Relaxed crystal structures

BaHgO2 (P63/mmc), relaxed in r2SCAN:
{"group": "P6_3/mmc", "cell": {"a": 4.051, "c": 26.419}, "sites": [["Ba", "2a", 0, 0, 0], ["Ba", "2d", "2/3", "1/3", 0.25], ["Hg", "4f", "1/3", "2/3", 0.1238], ["O", "4f", "1/3", "2/3", 0.0495], ["O", "4f", "1/3", "2/3", 0.1982]]}

BaHgO2 (P-6m2), relaxed in r2SCAN:
{"group": "P-6m2", "cell": {"a": 4.038, "c": 33.136}, "sites": [["Ba", "1e", "2/3", "1/3", 0], ["Ba", "2g", 0, 0, 0.1996], ["Ba", "2h", "1/3", "2/3", 0.3993], ["Hg", "2h", "1/3", "2/3", 0.1007], ["Hg", "2i", "2/3", "1/3", 0.2986], ["Hg", "1f", "2/3", "1/3", 0.5], ["O", "2h", "1/3", "2/3", 0.0414], ["O", "2h", "1/3", "2/3", 0.1599], ["O", "2i", "2/3", "1/3", 0.2394], ["O", "2i", "2/3", "1/3", 0.3579], ["O", "2i", "2/3", "1/3", 0.4407]]}
